Relaxed structures from a DFT study of Ti(CH3)2 adsorbed on Si-terminated C49-TiSi2(021) (axes a < c < b)

They can include metastable forms and reference structures, such as a clean host or a free molecule. Learned potentials proposed many of the starting structures, and made any amorphous part.

A slab (C2H6Si60Ti31), relaxed in rev-vdW-DF2 with the first 50 atoms held:
99
Lattice="11.7086 0 0 -1.6479 11.592 0 0 0 25" pbc="T T F"
Si 1.822 2.099 6
Si 10.859 4.418 6
Si 8.188 6.736 6
Si 5.517 9.055 6
Si 2.845 11.373 6
Si 8.806 2.053 6.371
Si 6.135 4.371 6.371
Si 3.464 6.689 6.371
Si 0.793 9.008 6.371
Si 9.83 11.326 6.371
Ti 7.108 0.096 7.026
Ti 4.437 2.414 7.026
Ti 1.766 4.732 7.026
Ti -0.906 7.051 7.026
Ti 8.132 9.369 7.026
Ti 11.299 2.226 7.299
Ti 8.627 4.544 7.299
Ti 5.956 6.863 7.299
Ti 3.285 9.181 7.299
Ti 0.614 11.499 7.299
Si 9.6 0.269 7.954
Si 6.929 2.587 7.954
Si 4.258 4.906 7.954
Si 1.586 7.224 7.954
Si -1.085 9.543 7.954
Si 4.876 0.222 8.325
Si 2.205 2.541 8.325
Si -0.466 4.859 8.325
Si 8.571 7.177 8.325
Si 5.9 9.496 8.325
Si 0.732 0.844 9.162
Si 9.77 3.162 9.162
Si 7.098 5.481 9.162
Si 4.427 7.799 9.162
Si 1.756 10.117 9.162
Si 7.717 0.797 9.533
Si 5.045 3.115 9.533
Si 2.374 5.434 9.533
Si -0.297 7.752 9.533
Si 8.74 10.07 9.533
Ti 3.347 1.158 10.188
Ti 0.676 3.477 10.188
Ti 9.713 5.795 10.188
Ti 7.042 8.114 10.188
Ti 4.371 10.432 10.188
Ti 10.209 0.97 10.46
Ti 7.538 3.289 10.46
Ti 4.866 5.607 10.46
Ti 2.195 7.926 10.46
Ti -0.476 10.244 10.46
Si 5.838 1.347 11.127
Si 3.17 3.657 11.131
Si 0.508 5.967 11.127
Si 9.537 8.285 11.113
Si 6.857 10.605 11.129
Si 1.153 1.328 11.53
Si 10.193 3.637 11.516
Si 7.502 5.943 11.502
Si 4.816 8.246 11.487
Si 2.159 10.602 11.512
Si 8.712 1.963 12.313
Si 6.039 4.262 12.331
Si 3.372 6.576 12.338
Si 0.708 8.898 12.314
Si 9.748 11.224 12.323
Si 3.914 1.832 12.796
Si 1.255 4.136 12.804
Si 10.32 6.447 12.781
Si 7.671 8.797 12.754
Si 4.933 11.143 12.817
Ti 8.588 4.493 13.336
Ti 3.226 9.133 13.316
Ti 11.25 2.157 13.373
Ti 5.935 6.826 13.353
Ti 0.549 11.434 13.376
Ti 10.198 8.969 13.533
Ti 7.472 11.377 13.517
Ti 6.459 2.053 13.609
Ti 3.791 4.373 13.609
Ti 1.123 6.682 13.6
Si 5.684 9.344 14.288
Si 4.747 0.155 14.352
Si 2.131 2.457 14.373
Si -0.542 4.758 14.36
Si 8.498 6.942 14.369
Si 8.883 2.147 14.635
Si 6.228 4.476 14.649
Si 0.882 9.088 14.638
Si 3.562 6.813 14.655
Si 9.82 11.309 14.68
Ti 8.056 9.223 15.384
C 5.811 9.722 16.219
H 5.035 10.503 16.3
H 6.694 10.207 16.699
H 5.506 8.854 16.825
H 9.965 9.163 17.272
C 8.905 9.463 17.299
H 8.819 10.418 17.84
H 8.343 8.689 17.866

A slab (C2H6Si60Ti31), relaxed in rev-vdW-DF2 with the first 50 atoms held:
99
Lattice="11.7086 0 0 -1.6479 11.592 0 0 0 25" pbc="T T F"
Si 1.822 2.099 6
Si 10.859 4.418 6
Si 8.188 6.736 6
Si 5.517 9.055 6
Si 2.845 11.373 6
Si 8.806 2.053 6.371
Si 6.135 4.371 6.371
Si 3.464 6.689 6.371
Si 0.793 9.008 6.371
Si 9.83 11.326 6.371
Ti 7.108 0.096 7.026
Ti 4.437 2.414 7.026
Ti 1.766 4.732 7.026
Ti -0.906 7.051 7.026
Ti 8.132 9.369 7.026
Ti 11.299 2.226 7.299
Ti 8.627 4.544 7.299
Ti 5.956 6.863 7.299
Ti 3.285 9.181 7.299
Ti 0.614 11.499 7.299
Si 9.6 0.269 7.954
Si 6.929 2.587 7.954
Si 4.258 4.906 7.954
Si 1.586 7.224 7.954
Si -1.085 9.543 7.954
Si 4.876 0.222 8.325
Si 2.205 2.541 8.325
Si -0.466 4.859 8.325
Si 8.571 7.177 8.325
Si 5.9 9.496 8.325
Si 0.732 0.844 9.162
Si 9.77 3.162 9.162
Si 7.098 5.481 9.162
Si 4.427 7.799 9.162
Si 1.756 10.117 9.162
Si 7.717 0.797 9.533
Si 5.045 3.115 9.533
Si 2.374 5.434 9.533
Si -0.297 7.752 9.533
Si 8.74 10.07 9.533
Ti 3.347 1.158 10.188
Ti 0.676 3.477 10.188
Ti 9.713 5.795 10.188
Ti 7.042 8.114 10.188
Ti 4.371 10.432 10.188
Ti 10.209 0.97 10.46
Ti 7.538 3.289 10.46
Ti 4.866 5.607 10.46
Ti 2.195 7.926 10.46
Ti -0.476 10.244 10.46
Si 5.842 1.338 11.131
Si 3.179 3.648 11.127
Si 0.5 5.966 11.113
Si 9.528 8.287 11.129
Si 6.861 10.62 11.127
Si 1.156 1.319 11.516
Si 10.173 3.624 11.502
Si 7.487 5.927 11.487
Si 4.83 8.283 11.512
Si 2.176 10.601 11.53
Si 8.71 1.944 12.331
Si 6.043 4.258 12.338
Si 3.379 6.579 12.314
Si 0.711 8.906 12.322
Si 9.735 11.237 12.312
Si 3.927 1.818 12.804
Si 1.283 4.128 12.782
Si 10.342 6.479 12.754
Si 7.604 8.824 12.817
Si 4.937 11.106 12.796
Ti 11.259 2.175 13.336
Ti 5.897 6.814 13.316
Ti 8.606 4.508 13.353
Ti 3.22 9.116 13.376
Ti 0.565 11.431 13.373
Ti 1.161 6.651 13.533
Ti 10.144 9.059 13.516
Ti 6.462 2.054 13.609
Ti 3.794 4.363 13.6
Ti 7.483 11.327 13.608
Si 8.354 7.025 14.289
Si 4.802 0.139 14.373
Si 2.13 2.439 14.361
Si -0.539 4.624 14.37
Si 5.77 9.428 14.352
Si 8.9 2.158 14.649
Si 3.553 6.77 14.638
Si 9.907 11.421 14.635
Si 6.234 4.495 14.655
Si 0.783 8.99 14.68
Ti -0.981 6.907 15.384
C 8.481 7.412 16.218
H 7.714 8.201 16.297
H 9.37 7.889 16.697
H 8.17 6.55 16.828
H 0.929 6.834 17.262
C -0.125 7.154 17.295
H -0.187 8.117 17.826
H -0.695 6.397 17.876

A slab (C2H6Si60Ti31), relaxed in rev-vdW-DF2 with the first 50 atoms held:
99
Lattice="11.7086 0 0 -1.6479 11.592 0 0 0 25" pbc="T T F"
Si 1.822 2.099 6
Si 10.859 4.418 6
Si 8.188 6.736 6
Si 5.517 9.055 6
Si 2.845 11.373 6
Si 8.806 2.053 6.371
Si 6.135 4.371 6.371
Si 3.464 6.689 6.371
Si 0.793 9.008 6.371
Si 9.83 11.326 6.371
Ti 7.108 0.096 7.026
Ti 4.437 2.414 7.026
Ti 1.766 4.732 7.026
Ti -0.906 7.051 7.026
Ti 8.132 9.369 7.026
Ti 11.299 2.226 7.299
Ti 8.627 4.544 7.299
Ti 5.956 6.863 7.299
Ti 3.285 9.181 7.299
Ti 0.614 11.499 7.299
Si 9.6 0.269 7.954
Si 6.929 2.587 7.954
Si 4.258 4.906 7.954
Si 1.586 7.224 7.954
Si -1.085 9.543 7.954
Si 4.876 0.222 8.325
Si 2.205 2.541 8.325
Si -0.466 4.859 8.325
Si 8.571 7.177 8.325
Si 5.9 9.496 8.325
Si 0.732 0.844 9.162
Si 9.77 3.162 9.162
Si 7.098 5.481 9.162
Si 4.427 7.799 9.162
Si 1.756 10.117 9.162
Si 7.717 0.797 9.533
Si 5.045 3.115 9.533
Si 2.374 5.434 9.533
Si -0.297 7.752 9.533
Si 8.74 10.07 9.533
Ti 3.347 1.158 10.188
Ti 0.676 3.477 10.188
Ti 9.713 5.795 10.188
Ti 7.042 8.114 10.188
Ti 4.371 10.432 10.188
Ti 10.209 0.97 10.46
Ti 7.538 3.289 10.46
Ti 4.866 5.607 10.46
Ti 2.195 7.926 10.46
Ti -0.476 10.244 10.46
Si 5.835 1.349 11.127
Si 3.169 3.653 11.137
Si 0.508 5.966 11.13
Si 9.544 8.283 11.105
Si 6.851 10.604 11.115
Si 1.143 1.319 11.535
Si 10.194 3.635 11.524
Si 7.506 5.941 11.507
Si 4.816 8.249 11.493
Si 2.152 10.601 11.514
Si 8.715 1.964 12.32
Si 6.04 4.262 12.336
Si 3.373 6.576 12.343
Si 0.703 8.898 12.317
Si 9.744 11.22 12.311
Si 7.675 8.8 12.712
Si 3.914 1.826 12.808
Si 1.254 4.136 12.809
Si 10.318 6.449 12.786
Si 4.923 11.149 12.8
Ti 3.222 9.142 13.329
Ti 11.253 2.147 13.39
Ti 8.592 4.498 13.355
Ti 5.941 6.831 13.363
Ti 0.538 11.439 13.382
Ti 10.176 8.991 13.503
Ti 7.48 11.343 13.478
Ti 6.465 2.049 13.608
Ti 3.79 4.367 13.614
Ti 1.119 6.691 13.603
Si 5.659 9.348 14.294
Si 4.764 0.136 14.361
Si 2.125 2.452 14.378
Si -0.546 4.76 14.358
Si 8.523 6.988 14.384
Si 8.905 2.109 14.647
Si 0.846 9.108 14.645
Si 6.225 4.472 14.655
Si 3.562 6.806 14.66
Si 9.744 11.227 14.814
Ti 8.008 9.311 15.256
C 6.013 9.524 16.289
H 6.467 10.475 16.644
H 4.979 9.533 16.658
C 9.558 10.955 16.748
H 6.489 8.632 16.777
H 9.016 10.029 17.094
H 10.703 0.211 17.236
H -1.142 10.823 17.168
